Relaxed structures from a DFT study of O at the coincidence interface of Mo(110) with Ru(0001)

They can include metastable forms and reference structures, such as a clean host or a free molecule. Learned potentials proposed many of the starting structures, and made any amorphous part.

A slab (Mo89ORu64), relaxed in r2SCAN with the first 31 atoms held:
154
Lattice="-5.4571 -7.7175 0 11.8238 -2.5725 0 0 0 32.57" pbc="T T F"
Ru -0.761 -8.306 12.695
Ru -5.352 -7.652 12.705
Ru 6.519 -7.525 12.748
Ru 1.785 -7.045 12.729
Ru 4.373 -6.079 12.733
Ru -0.421 -5.485 12.729
Ru 6.843 -4.699 12.705
Ru 9.372 -3.754 12.748
Ru 4.515 -3.25 12.744
Ru -0.373 -2.723 12.733
Ru 2.247 -1.647 12.744
Ru 4.053 -8.742 12.829
Ru -2.884 -6.584 12.793
Ru 9.047 -6.485 12.829
Ru 7.027 -2.016 12.793
Ru 2.083 -4.283 12.865
Mo -3.232 -7.916 15
Mo 2.268 -7.928 15.035
Mo 4.991 -7.882 15.046
Mo 7.729 -7.918 15.009
Mo -0.414 -7.815 15.035
Mo 1.317 -5.367 15.029
Mo 6.769 -5.432 15.014
Mo -1.415 -5.324 15.035
Mo 4.04 -5.251 15.029
Mo 9.545 -5.314 15.046
Mo 0.519 -2.761 15.029
Mo 5.887 -2.788 15
Mo 11.263 -2.821 15.014
Mo 3.182 -2.73 15.032
Mo 8.598 -2.745 15.009
Ru 5.663 -8.871 6.51
Ru 0.883 -8.382 6.509
Ru -3.888 -7.896 6.504
Ru 8.158 -7.739 6.501
Ru 3.388 -7.262 6.51
Ru -1.378 -6.782 6.509
Ru 5.893 -6.131 6.517
Ru 1.119 -5.647 6.506
Ru 8.392 -5.009 6.511
Ru 3.622 -4.538 6.5
Ru -1.158 -4.049 6.509
Ru 10.896 -3.88 6.517
Ru 6.125 -3.402 6.503
Ru 1.332 -2.921 6.5
Ru 8.626 -2.281 6.501
Ru 3.841 -1.798 6.5
Ru 4.069 -8.707 8.543
Ru -0.704 -8.227 8.517
Ru 6.582 -7.569 8.536
Ru 1.802 -7.082 8.523
Ru -2.963 -6.594 8.53
Ru 4.302 -5.974 8.529
Ru -0.46 -5.482 8.524
Ru 6.815 -4.826 8.519
Ru 2.04 -4.347 8.53
Ru -2.748 -3.888 8.544
Ru 9.312 -3.711 8.536
Ru 4.53 -3.246 8.519
Ru -0.248 -2.756 8.528
Ru 11.819 -2.577 8.519
Ru 7.045 -2.095 8.53
Ru 2.247 -1.632 8.518
Ru 5.652 -8.851 10.637
Ru 0.876 -8.367 10.634
Ru -3.839 -7.895 10.604
Ru 8.15 -7.749 10.628
Ru 3.374 -7.274 10.642
Ru -1.365 -6.781 10.633
Ru 5.911 -6.1 10.631
Ru 1.142 -5.616 10.607
Ru 8.412 -5.015 10.637
Ru 3.626 -4.55 10.639
Ru -1.166 -4.063 10.642
Ru 6.111 -3.354 10.604
Ru 1.317 -2.92 10.639
Ru 8.619 -2.291 10.628
Ru 3.819 -1.828 10.597
Ru -0.905 -1.281 10.632
Mo 6.793 -9.206 17.249
Mo -2.303 -6.62 17.245
Mo 7.7 -4.058 17.243
Mo 4.981 -4.045 17.249
Mo 1.342 -1.472 17.248
Mo 4.073 -1.465 17.246
Mo 6.799 -1.48 17.245
Mo 4.067 -9.2 17.252
Mo 0.431 -6.616 17.275
Mo 3.156 -6.614 17.26
Mo 5.887 -6.627 17.256
Mo 8.612 -6.627 17.258
Mo 10.428 -4.051 17.253
Mo -0.471 -4.047 17.258
Mo 2.253 -4.045 17.261
Mo -3.206 -7.907 19.483
Mo -0.479 -7.905 19.469
Mo 2.249 -7.909 19.47
Mo 4.978 -7.907 19.474
Mo 7.706 -7.913 19.472
Mo -1.394 -5.338 19.483
Mo 1.336 -5.335 19.481
Mo 4.069 -5.333 19.471
Mo 6.791 -5.341 19.469
Mo 9.527 -5.34 19.475
Mo 0.429 -2.761 19.464
Mo 3.16 -2.758 19.475
Mo 5.884 -2.762 19.47
Mo 8.612 -2.766 19.472
Mo 11.346 -2.767 19.468
Mo 1.335 -9.193 21.707
Mo 4.065 -9.193 21.688
Mo 6.791 -9.195 21.701
Mo -2.3 -6.622 21.71
Mo 0.427 -6.626 21.705
Mo 3.161 -6.625 21.7
Mo 5.891 -6.626 21.711
Mo 8.609 -6.617 21.698
Mo -0.478 -4.059 21.708
Mo 4.985 -4.052 21.698
Mo 10.436 -4.053 21.704
Mo 2.245 -4.049 21.698
Mo 7.702 -4.046 21.688
Mo 1.347 -1.472 21.704
Mo 4.07 -1.476 21.706
Mo 2.252 -7.915 23.936
Mo 7.734 -7.93 23.948
Mo 1.35 -5.351 23.948
Mo 4.068 -5.336 23.929
Mo 9.529 -5.333 23.914
Mo 3.173 -2.767 23.942
Mo 5.891 -2.76 23.935
Mo 8.62 -2.769 23.936
Mo 11.342 -2.77 23.918
Mo -3.221 -7.899 23.965
Mo -0.514 -7.887 23.95
Mo 4.983 -7.919 23.962
Mo -1.41 -5.322 23.964
Mo 6.808 -5.343 23.963
Mo 0.438 -2.771 23.955
Mo 4.08 -9.211 26.041
Mo 0.484 -6.626 26.028
Mo 7.73 -4.062 26.036
Mo -0.481 -4.027 26.022
Mo 10.428 -4.045 26.041
Mo 1.319 -1.489 26.022
Mo 4.085 -1.529 26.03
Mo 1.299 -9.162 26.06
Mo 6.797 -9.231 26.127
Mo 3.157 -6.599 26.078
Mo 5.871 -6.612 26.085
Mo 8.642 -6.608 26.13
Mo 2.295 -4.088 26.069
Mo 4.952 -4.054 26.071
O 7.32 -7.641 27.222
